Relaxed surfaces of HfNb4Mo (P4/mmm)

Miller indices refer to the conventional cell with roughly a = 3.3 Å, c = 9.9 Å. A slab's termination, or an adsorbate's site, needn't be the most stable one. Unless it was free, the lattice is the bulk crystal's, which may come from another functional.

A (001) slab (2 Hf, 2 Mo and 8 Nb atoms), relaxed in PBEsol with the first 6 atoms held:
12
Lattice="3.2453 0 0 0 3.2453 0 0 0 33.2818" pbc="T T F"
Mo 1.623 1.623 12.53
Nb 0 0 14.109
Nb 1.623 1.623 15.722
Hf 0 0 17.56
Nb 1.623 1.623 19.397
Nb 0 0 21.01
Hf 0 0 7.62
Nb 1.623 1.623 9.302
Nb 0 0 10.933
Mo 1.623 1.623 22.607
Nb 0 0 24.179
Nb 1.623 1.623 25.687

A (110) slab (5 Hf, 5 Mo and 20 Nb atoms), relaxed in PBEsol:
30
Lattice="4.5896 0 0 0 10.0595 0 0 0 24.1792" pbc="T T F"
Hf 0 0 7.492
Nb 2.295 1.949 7.586
Nb 0 3.484 7.576
Nb 0 6.576 7.576
Nb 2.295 8.111 7.586
Mo 2.295 5.03 7.679
Hf 2.295 0 9.718
Nb 0 1.788 9.728
Nb 0 8.271 9.728
Nb 2.295 3.43 9.825
Mo 0 5.03 9.797
Nb 2.295 6.629 9.825
Hf 0 0 12.09
Nb 2.295 1.821 12.09
Nb 0 3.437 12.09
Mo 2.295 5.03 12.09
Nb 0 6.622 12.09
Nb 2.295 8.239 12.09
Nb 2.295 3.43 14.355
Mo 0 5.03 14.382
Nb 2.295 6.629 14.355
Hf 2.295 0 14.461
Nb 0 1.788 14.451
Nb 0 8.271 14.451
Mo 2.295 5.03 16.501
Nb 2.295 1.949 16.593
Nb 0 3.484 16.603
Nb 0 6.576 16.603
Nb 2.295 8.111 16.593
Hf 0 0 16.687

A (103) slab (5 Hf, 5 Mo and 20 Nb atoms), relaxed in PBEsol:
30
Lattice="3.2453 0 0 0 13.9994 0 0 0 24.5514" pbc="T T F"
Nb 1.623 4.717 7.529
Hf 0 7.311 7.6
Nb 0 2.477 7.693
Nb 1.623 9.81 7.727
Mo 1.623 0.211 7.841
Nb 0 12.043 7.754
Nb 1.623 2.565 9.873
Hf 0 5 9.851
Nb 1.623 7.467 9.944
Nb 0 0.23 9.982
Nb 0 9.754 9.979
Mo 1.623 11.981 9.993
Nb 1.623 0.242 12.264
Hf 0 2.714 12.276
Nb 1.623 5.187 12.288
Nb 0 7.484 12.262
Mo 1.623 9.714 12.276
Nb 0 11.944 12.289
Nb 0 5.198 14.57
Mo 1.623 7.447 14.558
Nb 0 9.675 14.572
Nb 1.623 11.961 14.607
Hf 0 0.428 14.7
Nb 1.623 2.863 14.678
Mo 1.623 5.218 16.71
Nb 0 7.385 16.798
Nb 1.623 9.618 16.825
Nb 0 2.952 16.858
Nb 1.623 0.711 17.022
Hf 0 12.117 16.951

A (101) slab (5 Hf, 5 Mo and 20 Nb atoms), relaxed in PBEsol:
30
Lattice="3.2453 0 0 0 10.5701 0 0 0 29.4729" pbc="T T F"
Nb 0 6.253 7.728
Nb 1.623 1.563 7.759
Hf 0 9.757 8.382
Mo 1.623 4.364 8.666
Nb 1.623 7.406 9.438
Nb 0 2.331 9.679
Nb 1.623 0.231 10.54
Nb 0 5.358 10.628
Hf 0 8.613 11.563
Mo 1.623 3.305 11.713
Nb 0 1.286 12.686
Nb 1.623 6.353 12.658
Nb 0 4.303 13.714
Nb 1.623 9.832 13.712
Mo 1.623 2.296 14.736
Hf 0 7.581 14.736
Nb 0 0.288 15.759
Nb 1.623 5.329 15.761
Nb 0 3.306 16.787
Nb 1.623 8.808 16.815
Mo 1.623 1.286 17.76
Hf 0 6.548 17.91
Nb 0 9.804 18.845
Nb 1.623 4.36 18.933
Nb 0 2.26 19.794
Nb 1.623 7.756 20.035
Mo 1.623 0.227 20.807
Hf 0 5.404 21.091
Nb 1.623 3.028 21.714
Nb 0 8.909 21.745

A (001) slab (8 Hf, 8 Mo and 32 Nb atoms), relaxed in PBEsol:
48
Lattice="3.2453 0 0 0 12.9814 0 0 0 35.119" pbc="T T F"
Hf 0 9.745 7.691
Hf 0 12.972 7.691
Nb 1.623 1.685 9.283
Nb 1.623 8.051 9.283
Nb 1.623 11.359 9.354
Nb 1.623 4.868 9.497
Nb 0 0.014 10.921
Nb 0 9.722 10.921
Nb 0 3.237 10.973
Nb 0 6.499 10.973
Mo 1.623 1.62 12.525
Mo 1.623 4.868 12.54
Mo 1.623 8.116 12.525
Mo 1.623 11.359 12.532
Nb 0 3.242 14.129
Nb 0 6.494 14.129
Nb 0 9.738 14.092
Nb 0 12.979 14.092
Nb 1.623 1.616 15.721
Nb 1.623 4.868 15.737
Nb 1.623 8.12 15.721
Nb 1.623 11.359 15.713
Hf 0 0.001 17.559
Hf 0 3.245 17.56
Hf 0 6.491 17.56
Hf 0 9.735 17.559
Nb 1.623 1.629 19.398
Nb 1.623 4.868 19.406
Nb 1.623 8.107 19.398
Nb 1.623 11.359 19.382
Nb 0 0.004 20.99
Nb 0 3.248 21.027
Nb 0 6.488 21.027
Nb 0 9.732 20.99
Mo 1.623 1.625 22.594
Mo 1.623 4.868 22.587
Mo 1.623 8.111 22.594
Mo 1.623 11.359 22.579
Nb 0 0.008 24.146
Nb 0 9.728 24.146
Nb 0 3.231 24.198
Nb 0 6.505 24.198
Nb 1.623 11.359 25.622
Nb 1.623 1.56 25.836
Nb 1.623 4.868 25.765
Nb 1.623 8.176 25.836
Hf 0 3.254 27.428
Hf 0 6.482 27.428
